Relaxed structures from a DFT study of these cases:
- an O vacancy near the interface of amorphous Al2O3 on amorphous InGa3Zn2O8
- an O vacancy with added 2 H near the interface of amorphous Al2O3 on amorphous InGa3Zn2O8

They can include metastable forms and reference structures, such as a clean host or a free molecule. Learned potentials proposed many of the starting structures, and made any amorphous part.

A periodic cell (Al52Ga30H2In10O157Zn20), relaxed in r2SCAN:
271
Lattice="11 0 0 0 11 0 0 0 25.3497" pbc="T T T"
Ga 8.404 4.099 0.198
O 7.706 9.45 0.25
O 10.659 9.784 0.344
In 2.503 3.98 0.416
O 5.589 7.158 0.597
Zn 3.509 0.731 0.685
Zn 7.252 0.411 0.757
Ga 5.54 5.238 1.001
Ga 3.544 7.362 0.977
O 1.481 7.799 0.951
O 9.041 5.673 1.073
O 5.678 3.256 1.188
O 3.678 5.484 1.183
Ga 9.165 9.26 1.324
In 0.043 6.33 1.51
Zn 1.253 9.731 1.525
O 0.214 1.183 1.612
O 2.933 2.332 1.646
O 8.903 3.021 1.583
O 3.123 10.093 1.593
Zn 10.802 3.074 1.844
O 0.937 4.533 2.244
O 8.716 10.818 2.244
O 6.005 0.415 2.252
O 9.76 7.892 2.388
Ga 5.907 2.19 2.641
O 3.903 7.875 2.725
O 6.011 5.654 2.807
Zn 8.204 6.484 2.787
O 7.201 8.195 3.019
Ga 10.219 0.533 3.091
Zn 8.607 3.753 3.333
Ga 3.688 9.891 3.339
Ga 2.775 2.099 3.443
Ga 5.599 7.452 3.414
O 0.296 9.96 3.424
O 0.847 6.789 3.647
In 7.105 10.207 3.658
O 7.221 2.51 3.885
O 4.558 2.68 3.878
Zn 4.766 4.718 3.945
O 2.807 0.401 4.04
Ga 10.691 8.223 3.995
Ga 1.264 4.837 4.074
O 9.941 2.035 4.183
O 8.655 5.357 4.305
Zn 2.712 7.177 4.254
O 5.23 9.704 4.347
O 1.681 2.997 4.567
O 3.041 5.302 4.645
O 2.779 8.95 4.956
Zn 1.486 10.463 5.034
O 8.661 10.791 4.955
Ga 8.246 1.619 5.2
O 5.047 7.262 5.178
Ga 5.384 2.526 5.591
O 5.854 4.323 5.629
O 10.061 8.101 5.667
O 0.463 4.791 5.781
Zn 10.646 2.979 5.87
O 6.527 1.131 5.961
Ga 4.414 8.886 5.971
In 7.773 5.072 6.243
O 8.678 2.935 6.483
Zn 4.763 5.911 6.46
In 2.363 3.942 6.597
Zn 10.714 6.397 6.621
In 9.107 9.682 6.729
O 0.55 10.376 6.666
O 3.953 2.482 6.757
O 4.427 10.488 6.968
O 7.062 9.242 7.184
Ga 6.216 10.858 7.314
O 0.886 2.517 7.436
O 1.325 7.113 7.447
O 9.174 5.803 7.522
Zn 1.538 0.664 7.712
O 6.299 6.068 7.658
Ga 0.835 8.811 7.737
O 3.611 5.145 7.789
O 4.162 8.088 7.778
O 8.887 0.344 8.091
Ga 4.409 1.977 8.468
In 8.017 2.265 8.498
O 10.108 8.924 8.501
O 6.1 1.21 8.633
Zn 2.848 6.766 8.718
Ga 3.816 9.83 8.69
In 6.178 7.893 8.759
O 3.116 0.79 8.92
O 1.988 9.575 8.902
Ga 5.441 4.885 8.973
O 7.112 4.052 9.124
Ga 0.345 2.763 9.232
Zn 8.771 5.153 9.271
O 9.626 3.267 9.548
O 5.451 9.75 9.61
O 4.506 3.338 9.689
O 0.226 0.932 9.789
O 1.614 3.989 9.809
Ga 9.593 10.948 9.794
Ga 9.494 7.954 9.933
O 4.86 6.368 9.973
O 7.757 7.41 10.015
Zn 1.863 0.059 10.365
O 10.008 6.266 10.44
Zn 6.301 0.257 10.528
O 8.185 1.006 10.577
O 2.073 6.976 10.607
Ga 3.075 3.389 10.829
O 9.822 9.499 11.03
In 0.742 5.44 11.149
O 2.99 9.837 11.307
O 2.475 1.798 11.558
In 9.135 2.575 11.657
Zn 7.911 6.305 11.723
Ga 4.492 6.378 11.774
Ga 2.215 8.317 11.887
O 0.004 3.516 11.977
O 5.348 1.032 12.051
O 3.547 4.709 12.054
O 8.25 4.45 12.189
Zn 3.681 0.218 12.471
O 6.136 6.848 12.459
Ga 1.087 1.583 12.806
O 10.308 1.096 12.868
Ga 9.888 9.099 12.864
O 3.53 7.488 12.961
O 8.564 7.797 13.017
O 0.68 8.342 13.034
O 0.642 5.642 13.291
Ga 6.209 1.844 13.409
O 1.996 0.093 13.497
Ga 6.8 8.21 13.55
O 8.049 2.109 13.67
O 6.002 3.653 13.707
Al 0.066 4.052 13.674
Zn 4.129 4.12 13.754
O 6.617 10.004 13.783
Al 7.842 4.06 13.857
O 1.294 2.865 14.099
Al 0.756 7.053 14.283
O 9.74 10.006 14.465
Ga 9.478 0.923 14.603
O 9.589 4.031 14.635
O 7.533 5.56 14.837
Al 3.794 7.485 14.777
O 4.248 5.688 15.018
O 5.551 1.329 15.127
O 5.808 7.592 15.107
O 3.433 9.28 15.09
Al 2.073 10.464 15.106
O 2.151 6.777 15.277
Al 6.525 10.818 15.309
O 10.406 7.251 15.366
O 3.337 3.41 15.515
Al 5.912 5.771 15.637
Al 8.844 6.456 15.713
O 8.106 0.35 15.931
O 10.595 1.884 15.94
Al 1.506 2.491 15.85
Al 2.625 5.116 15.893
O 2.359 0.936 16.039
Al 10.007 8.966 15.959
O 0.761 9.633 15.999
O 8.319 8.166 16.078
Al 4.848 2.673 16.159
O 0.926 4.262 16.197
Al 9.9 3.549 16.414
O 5.865 4.106 16.505
O 5.822 9.787 16.534
Al 6.66 8.188 16.742
Al 4.155 9.341 16.721
O 8.18 2.855 16.963
O 9.077 5.169 16.962
O 4.173 7.644 17.065
O 6.755 6.348 17.204
Al 7.4 4.407 17.354
Al 8.069 1.195 17.482
O 2.761 5.299 17.647
O 3.006 10.173 17.645
O 4.427 1.915 17.665
Al 1.258 9.6 17.71
O 1.658 2.488 17.829
Al 2.805 0.995 17.903
O 10.262 9.063 17.998
Al 2.975 6.98 18.147
Al 1.27 4.317 18.181
O 1.498 7.941 18.201
O 10.403 3.425 18.258
O 6.661 0.582 18.372
O 9.478 0.778 18.476
Al 0.043 1.763 18.541
O 7.017 8.523 18.476
O 1.008 0.157 18.562
O 0.219 5.702 18.58
Al 7.367 6.803 18.928
Al 10.865 7.403 18.911
Al 9.572 5.027 18.967
O 7.625 4.741 19.09
O 9.111 6.845 19.14
Al 5.25 1.502 19.206
Al 9.56 10.179 19.253
Al 6.525 10.023 19.4
O 4.879 9.308 19.648
O 3.517 0.883 19.675
O 3.458 6.849 19.837
O 1.926 4.204 20.009
O 6.025 6.375 20.035
O 6.122 2.828 20.123
O 0.549 1.788 20.302
O 8.119 10.116 20.252
Al 1.125 0.054 20.418
Al 6.25 4.633 20.484
O 0.391 7.405 20.626
Al 5.097 7.801 20.633
O 2.267 9.663 20.562
O 10.645 10.066 20.602
O 5.796 0.386 20.669
O 9.849 4.7 20.734
Al 3.065 5.378 20.724
Al 3.933 10.423 20.692
Al 1.375 3.009 21.205
O 4.461 4.459 21.282
Al 2.051 7.959 21.343
Al 6.651 1.741 21.493
Al 0.232 5.759 21.477
O 6.491 8.513 21.56
O 2.021 6.148 21.916
O 3.811 8.23 21.854
Al 7.776 9.571 21.904
O 8.339 2.231 22.003
O 7.312 4.8 21.981
Al 8.901 3.974 22.061
O 2.713 2.345 22.209
O 1.04 0.129 22.285
Al 10.958 9.689 22.315
O 0.564 4.012 22.371
O 3.957 10.902 22.526
Al 4.171 3.305 22.609
O 9.311 9.041 22.733
O 5.672 2.385 22.829
O 7.216 0.047 22.907
O 10.237 6.102 22.932
Al 2.474 0.747 23.036
O 1.05 8.456 22.995
O 5.217 6.328 23.159
Al 6.76 5.725 23.397
Al 4.444 7.818 23.399
Al 5.436 10.807 23.543
Al 8.472 1.347 23.581
Al 9.421 7.467 23.612
O 9.289 3.927 23.869
Al 0.009 4.528 23.945
O 7.734 7.117 24.01
O 5.487 9.116 24.077
O 10.009 0.832 24.211
O 4.069 3.514 24.36
Al 1.394 7.46 24.468
O 3.152 7.676 24.536
O 1.986 0.789 24.7
Al 5.704 2.625 24.77
O 6.711 4.634 24.834
O 1.04 5.696 24.846
O 5.122 0.858 24.925
O 7.465 1.963 24.884
H 10.355 7.648 24.916
Al 6.661 8.185 25.03
O 0.585 3.183 25.09
H 10.314 10.482 25.075
Al 0.395 1.401 25.174

A periodic cell (Al52Ga30H2In10O157Zn20, charge +1, net moment 1 μB), relaxed in r2SCAN:
271
Lattice="11 0 0 0 11 0 0 0 25.3497" pbc="T T T"
Ga 8.434 4.041 0.218
O 0.179 9.782 0.224
O 7.75 9.427 0.25
In 2.534 3.868 0.456
Zn 7.318 0.326 0.677
Zn 3.571 0.638 0.68
O 5.586 7.186 0.721
Ga 5.531 5.211 0.986
Ga 3.517 7.35 0.983
Ga 9.448 9.192 1.006
O 9.075 5.595 1.094
O 1.549 7.751 1.134
O 5.741 3.186 1.208
O 3.676 5.464 1.16
In 0.149 6.157 1.436
Zn 10.929 2.796 1.649
O 8.993 2.928 1.578
O 0.288 0.883 1.714
O 2.949 2.229 1.684
O 3.237 10.048 1.698
Zn 1.361 9.764 1.887
O 6.167 0.35 2.238
O 8.899 10.599 2.173
O 9.89 7.842 2.274
O 0.843 4.335 2.354
Ga 6.014 2.116 2.637
Zn 8.327 6.419 2.738
O 6.01 5.514 2.807
O 3.937 7.795 2.782
O 7.267 8.009 3.093
Ga 10.233 0.369 3.202
Zn 8.721 3.67 3.298
Ga 5.635 7.293 3.377
Ga 3.817 9.806 3.42
Ga 2.831 1.985 3.482
In 7.238 10.03 3.517
O 0.348 9.834 3.607
O 0.884 6.655 3.704
O 7.295 2.457 3.911
O 4.631 2.555 3.881
Zn 4.772 4.595 3.931
Ga 10.69 8.069 3.953
O 2.859 0.298 4.107
Ga 1.276 4.723 4.103
O 9.997 1.898 4.26
O 8.71 5.261 4.29
Zn 2.739 7.098 4.266
O 5.374 9.686 4.386
O 1.774 2.892 4.639
O 3.077 5.208 4.659
O 8.688 10.696 4.917
O 2.896 8.857 5.016
Zn 1.595 10.338 5.139
Ga 8.286 1.531 5.209
O 5.148 7.184 5.185
Ga 5.455 2.441 5.589
O 5.894 4.245 5.628
O 10.035 7.981 5.625
O 0.507 4.684 5.824
Zn 10.677 2.892 5.908
O 6.611 1.094 6.044
Ga 4.554 8.807 5.981
In 7.796 4.994 6.21
Zn 4.781 5.835 6.442
O 8.726 2.849 6.504
In 2.415 3.834 6.584
Zn 10.738 6.316 6.619
In 9.144 9.584 6.705
O 0.532 10.278 6.685
O 4.03 2.42 6.76
O 4.501 10.416 6.974
O 7.104 9.168 7.195
O 1.36 7.034 7.43
Ga 6.277 10.791 7.364
O 0.933 2.436 7.463
O 9.19 5.697 7.491
O 6.309 5.995 7.657
Zn 1.476 0.552 7.8
O 3.618 5.073 7.761
O 4.2 8.027 7.797
Ga 0.858 8.715 7.76
O 8.893 0.255 8.097
O 10.119 8.784 8.447
Ga 4.441 1.915 8.475
In 8.047 2.208 8.508
O 6.131 1.163 8.664
Zn 2.877 6.685 8.724
Ga 3.847 9.779 8.681
In 6.185 7.821 8.768
O 3.151 0.726 8.903
O 2.007 9.548 8.878
Ga 5.466 4.824 8.976
O 7.135 3.989 9.102
Ga 0.375 2.732 9.244
Zn 8.776 5.126 9.275
O 9.656 3.22 9.549
O 5.499 9.713 9.595
O 0.26 0.87 9.734
O 4.511 3.291 9.679
O 1.623 3.957 9.822
Ga 9.59 10.949 9.819
Ga 9.508 7.899 9.925
O 4.86 6.297 9.968
O 7.783 7.311 9.974
Zn 1.923 0.047 10.387
O 10.066 6.223 10.381
Zn 6.298 0.237 10.559
O 8.199 1.016 10.569
O 2.095 6.931 10.607
Ga 3.086 3.348 10.835
O 9.804 9.474 10.981
In 0.75 5.395 11.199
O 3.026 9.791 11.293
O 2.454 1.748 11.51
In 9.155 2.605 11.687
Zn 7.855 6.312 11.74
Ga 4.449 6.365 11.774
Ga 2.205 8.292 11.884
O 5.318 1.022 12.045
O 3.533 4.679 12.045
O 0.003 3.535 12.059
O 8.195 4.46 12.137
O 6.091 6.903 12.414
Zn 3.684 0.153 12.523
O 10.286 1.05 12.805
Ga 1.064 1.542 12.775
Ga 9.864 9.117 12.843
O 3.499 7.476 12.971
O 8.515 7.843 12.961
O 0.642 8.341 12.983
O 0.676 5.652 13.299
Ga 6.184 1.862 13.396
O 1.968 0.043 13.475
Ga 6.753 8.243 13.538
O 8.03 2.111 13.618
O 5.984 3.673 13.67
Al 0.155 4.068 13.835
Zn 4.103 4.128 13.77
Al 7.825 4.093 13.828
O 6.573 10.037 13.772
O 1.368 2.786 14.036
Al 0.728 7.079 14.27
O 9.718 10.028 14.436
Ga 9.45 0.945 14.577
O 9.538 4.032 14.585
O 7.504 5.608 14.791
Al 3.761 7.512 14.811
O 4.211 5.71 15.008
O 5.522 1.361 15.11
O 5.783 7.617 15.09
O 3.402 9.316 15.084
Al 2.029 10.477 15.12
O 2.112 6.832 15.278
O 10.357 7.293 15.321
Al 6.489 10.846 15.308
O 3.311 3.438 15.513
Al 5.885 5.79 15.62
Al 8.8 6.496 15.708
Al 1.504 2.515 15.81
Al 2.545 5.144 15.85
O 8.081 0.378 15.907
O 10.566 1.915 15.884
O 0.837 4.304 15.869
Al 9.976 9.002 15.939
O 2.326 0.954 16.033
O 0.71 9.661 16.03
O 8.293 8.215 16.081
Al 4.822 2.705 16.157
Al 9.868 3.591 16.374
O 5.856 4.129 16.48
O 5.774 9.812 16.522
Al 6.622 8.214 16.726
Al 4.104 9.371 16.73
O 8.166 2.891 16.942
O 9.054 5.206 16.931
O 4.106 7.657 17.011
O 6.732 6.372 17.181
Al 7.383 4.438 17.354
Al 8.047 1.232 17.461
O 2.642 5.311 17.598
O 4.383 1.956 17.654
O 2.956 10.207 17.652
O 1.626 2.581 17.76
Al 1.203 9.635 17.76
Al 2.76 1.038 17.9
Al 2.933 6.983 18.133
O 10.265 9.13 18.102
O 10.406 3.495 18.208
O 1.476 7.97 18.24
O 6.616 0.644 18.322
Al 1.28 4.346 18.349
O 9.443 0.839 18.478
Al 0.008 1.823 18.52
O 6.933 8.544 18.454
O 0.978 0.231 18.572
O 0.215 5.741 18.643
Al 7.338 6.843 18.922
Al 9.553 5.07 18.983
Al 10.835 7.454 18.968
O 7.608 4.774 19.088
O 9.08 6.877 19.105
Al 5.21 1.575 19.2
Al 6.457 10.081 19.33
Al 9.536 10.267 19.327
O 4.811 9.366 19.627
O 3.469 0.96 19.666
O 3.554 6.799 19.759
O 6.05 2.909 20.138
O 1.99 4.242 20.069
O 6.053 6.439 20.083
O 0.554 1.925 20.243
O 8.031 10.101 20.204
Al 1.073 0.176 20.457
Al 6.23 4.701 20.514
O 5.773 0.458 20.614
Al 4.99 7.836 20.591
O 2.189 9.767 20.592
O 9.844 4.735 20.741
O 0.264 7.529 20.694
Al 3.873 10.492 20.66
Al 3.035 5.5 20.812
O 10.522 10.344 20.757
Al 1.401 3.043 21.251
O 4.457 4.598 21.39
Al 6.629 1.798 21.48
Al 1.821 8.165 21.508
Al 0.137 5.856 21.578
O 6.327 8.561 21.614
O 3.684 8.213 21.85
O 1.904 6.276 21.918
Al 7.656 9.595 21.854
O 8.323 2.304 21.974
O 7.269 4.858 22.04
Al 8.907 4.091 22.118
O 1.073 0.433 22.264
O 2.765 2.445 22.279
O 0.536 4.017 22.411
O 3.984 10.936 22.486
Al 10.709 10.204 22.565
Al 4.208 3.394 22.669
O 9.159 9.108 22.698
O 7.159 0.103 22.833
O 5.697 2.447 22.855
O 9.976 6.149 22.876
Al 2.545 0.814 23.049
O 0.919 8.871 23.043
Al 6.642 5.749 23.445
O 5.069 6.361 23.425
Al 4.342 7.91 23.418
Al 8.488 1.321 23.48
Al 9.224 7.538 23.474
Al 5.439 10.81 23.516
O 10.005 0.462 23.866
O 9.325 3.797 23.913
O 7.611 7.131 24.026
Al 0.099 3.979 24.08
O 5.465 9.15 24.117
O 4.113 3.482 24.436
O 3.067 8.054 24.622
O 2.11 0.444 24.697
H 10.89 7.328 24.675
Al 5.763 2.593 24.779
Al 1.335 8.486 24.752
O 5.175 0.842 24.93
O 7.556 1.902 24.867
O 6.727 4.612 24.866
O 0.549 2.554 25.05
O 0.967 5.129 25.084
H 9.845 7.864 25.084
Al 6.612 8.203 25.071
Al 0.389 0.713 25.19

A periodic cell (Al52Ga30H2In10O157Zn20, charge +2), relaxed in r2SCAN:
271
Lattice="11 0 0 0 11 0 0 0 25.3497" pbc="T T T"
Ga 8.525 4.186 0.222
O 7.895 9.376 0.26
O 0.029 9.773 0.282
In 2.588 3.929 0.458
Zn 7.398 0.305 0.745
Zn 3.514 0.627 0.71
O 5.679 7.226 0.751
Ga 3.562 7.435 0.919
Ga 5.561 5.254 0.981
O 1.564 7.844 0.965
O 3.705 5.551 1.108
O 9.14 5.726 1.087
O 5.696 3.206 1.21
Ga 9.446 9.283 1.209
In 0.238 6.213 1.44
O 9.09 3.021 1.521
Zn 0.025 2.813 1.61
O 0.244 0.888 1.725
O 2.89 2.229 1.659
O 3.154 10.065 1.722
Zn 1.296 9.715 1.959
O 6.13 0.333 2.22
O 0.911 4.364 2.332
O 9.93 7.883 2.312
O 8.842 10.709 2.251
Ga 6.008 2.112 2.616
O 3.958 7.842 2.737
O 6.033 5.54 2.802
Zn 8.353 6.452 2.773
O 7.299 8.062 3.137
Ga 10.225 0.433 3.271
Zn 8.773 3.661 3.285
Ga 5.655 7.327 3.34
Ga 3.793 9.82 3.427
Ga 2.831 2.003 3.477
O 0.922 6.692 3.646
In 7.199 10.086 3.605
O 0.315 9.87 3.652
O 7.335 2.439 3.837
O 4.633 2.56 3.863
Zn 4.809 4.605 3.927
Ga 10.718 8.076 4.01
O 2.851 0.32 4.113
Ga 1.308 4.73 4.098
Zn 2.798 7.099 4.235
O 9.998 1.977 4.283
O 8.718 5.259 4.283
O 5.34 9.711 4.407
O 1.785 2.911 4.636
O 3.1 5.217 4.63
O 8.717 10.745 4.938
O 2.873 8.864 4.995
O 5.111 7.195 5.143
Ga 8.267 1.573 5.215
Zn 1.608 10.373 5.176
Ga 5.409 2.437 5.595
O 5.896 4.229 5.618
O 10.043 7.986 5.662
O 0.521 4.719 5.809
O 6.58 1.087 5.992
Zn 10.64 2.956 5.957
Ga 4.526 8.81 5.984
In 7.79 5.007 6.207
Zn 4.782 5.847 6.418
O 8.689 2.875 6.513
In 2.401 3.84 6.602
Zn 10.749 6.321 6.668
In 9.153 9.612 6.723
O 0.539 10.289 6.71
O 4 2.416 6.767
O 4.476 10.427 6.973
O 7.104 9.189 7.176
Ga 6.256 10.8 7.345
O 0.907 2.465 7.476
O 9.196 5.677 7.492
O 1.364 7.047 7.459
O 6.309 6.008 7.63
O 3.629 5.082 7.746
Zn 1.451 0.58 7.833
O 4.202 8.036 7.782
Ga 0.858 8.727 7.794
O 8.903 0.281 8.095
Ga 4.43 1.92 8.484
In 8.031 2.218 8.521
O 10.114 8.812 8.47
O 6.123 1.17 8.641
Zn 2.899 6.696 8.728
Ga 3.839 9.789 8.686
In 6.189 7.828 8.758
O 3.138 0.736 8.918
O 2.009 9.546 8.914
Ga 5.456 4.834 8.96
O 7.122 4.005 9.102
Ga 0.362 2.751 9.274
Zn 8.765 5.141 9.284
O 9.635 3.224 9.546
O 5.497 9.716 9.583
O 0.263 0.88 9.74
O 4.508 3.3 9.678
O 1.637 3.971 9.804
Ga 9.594 10.947 9.815
O 4.852 6.31 9.95
Ga 9.502 7.908 9.942
O 7.784 7.289 9.96
Zn 1.927 0.064 10.416
O 10.085 6.235 10.362
Zn 6.29 0.23 10.56
O 8.187 1.004 10.563
O 2.134 6.95 10.618
Ga 3.086 3.354 10.838
O 9.794 9.481 10.993
In 0.778 5.426 11.168
O 3.033 9.807 11.317
O 2.45 1.77 11.54
In 9.127 2.587 11.677
Zn 7.838 6.304 11.745
Ga 4.43 6.376 11.761
Ga 2.212 8.31 11.906
O 5.317 1.026 12.042
O 10.994 3.53 11.97
O 3.52 4.69 12.043
O 8.215 4.46 12.149
O 6.077 6.903 12.399
Zn 3.695 0.155 12.551
O 10.289 1.083 12.825
Ga 1.073 1.557 12.814
Ga 9.857 9.103 12.852
O 3.494 7.472 12.985
O 8.503 7.836 12.954
O 0.64 8.334 12.989
O 0.645 5.644 13.28
Ga 6.176 1.865 13.4
O 1.967 0.059 13.492
Ga 6.74 8.237 13.533
O 8.023 2.115 13.624
O 5.979 3.677 13.657
Al 0.07 4.056 13.693
Zn 4.1 4.136 13.768
Al 7.819 4.083 13.834
O 6.557 10.03 13.769
O 1.293 2.848 14.07
Al 0.722 7.06 14.269
O 9.718 10.023 14.437
Ga 9.447 0.941 14.589
O 9.553 4.037 14.59
O 7.503 5.593 14.796
Al 3.752 7.495 14.825
O 4.21 5.698 15.019
O 5.509 1.353 15.106
O 5.78 7.604 15.087
O 3.387 9.305 15.081
Al 2.016 10.468 15.131
O 2.1 6.794 15.278
O 10.351 7.279 15.316
Al 6.48 10.839 15.305
O 3.298 3.424 15.503
Al 5.882 5.771 15.62
Al 8.799 6.481 15.711
Al 1.472 2.506 15.84
O 8.073 0.368 15.904
O 10.559 1.899 15.896
Al 2.556 5.123 15.879
Al 9.969 8.986 15.939
O 2.312 0.948 16.034
O 0.703 9.64 16.035
O 0.857 4.278 16.106
O 8.288 8.2 16.078
Al 4.805 2.691 16.161
Al 9.891 3.588 16.386
O 5.85 4.108 16.476
O 5.769 9.804 16.524
Al 6.613 8.196 16.713
Al 4.096 9.367 16.721
O 8.169 2.883 16.924
O 9.056 5.198 16.94
O 4.097 7.654 17
O 6.728 6.353 17.179
Al 7.38 4.418 17.348
Al 8.046 1.23 17.454
O 2.691 5.303 17.623
O 4.368 1.944 17.661
O 2.948 10.194 17.655
O 1.617 2.525 17.8
Al 1.194 9.61 17.765
Al 2.747 1.02 17.909
Al 2.941 6.975 18.14
O 10.253 9.097 18.103
O 10.383 3.465 18.228
O 6.606 0.648 18.312
Al 1.259 4.331 18.255
O 1.477 7.954 18.266
O 6.925 8.521 18.441
O 9.429 0.818 18.48
Al -0.001 1.801 18.541
O 0.958 0.189 18.588
O 0.215 5.723 18.663
Al 7.336 6.821 18.911
Al 9.552 5.038 18.979
Al 10.829 7.434 18.985
O 7.598 4.75 19.085
O 9.073 6.851 19.135
Al 5.196 1.567 19.206
Al 6.443 10.073 19.271
Al 9.521 10.242 19.317
O 4.817 9.347 19.629
O 3.458 0.94 19.68
O 3.573 6.781 19.759
O 1.988 4.214 20.053
O 6.065 6.424 20.093
O 6.043 2.892 20.154
O 7.998 10.077 20.18
O 0.545 1.886 20.262
Al 1.06 0.143 20.459
Al 6.244 4.683 20.514
O 5.758 0.439 20.615
Al 4.98 7.807 20.575
O 2.183 9.746 20.627
O 9.854 4.674 20.723
O 0.244 7.509 20.724
Al 3.872 10.469 20.663
Al 3.041 5.466 20.788
O 10.502 10.318 20.753
Al 1.428 3.001 21.233
O 4.46 4.582 21.412
Al 6.628 1.776 21.485
Al 0.176 5.774 21.524
Al 1.817 8.131 21.537
O 6.298 8.513 21.67
O 3.689 8.19 21.848
Al 7.58 9.632 21.828
O 1.913 6.245 21.897
O 8.316 2.311 21.989
Al 8.926 4.083 22.121
O 7.282 4.857 22.053
O 1.038 0.414 22.276
O 2.76 2.379 22.329
O 0.566 3.982 22.396
O 3.974 10.883 22.51
O 9.108 9.117 22.642
Al 10.677 10.194 22.551
Al 4.203 3.36 22.67
O 7.14 0.136 22.803
O 9.966 6.066 22.804
O 5.691 2.414 22.87
Al 2.516 0.725 23.07
Al 9.131 7.476 23.141
O 0.889 8.86 23.087
Al 4.479 8.001 23.372
Al 8.465 1.337 23.496
Al 6.644 5.734 23.458
O 5.104 6.41 23.496
Al 5.44 10.868 23.537
O 9.963 0.441 23.868
O 9.362 3.743 23.929
O 7.678 7.106 24.007
Al 0.15 3.868 24.064
O 5.615 9.213 24.129
O 4.135 3.533 24.429
H 10.446 7.08 24.514
O 3.232 8.265 24.606
O 1.997 0.018 24.68
Al 1.597 8.984 24.733
Al 5.745 2.584 24.803
H 10.251 7.754 24.816
O 5.03 0.886 24.917
O 7.498 1.82 24.892
O 6.784 4.633 24.898
O 0.669 2.431 24.98
O 0.924 5.069 25.087
Al 6.711 8.201 25.072
Al 0.296 0.648 25.209
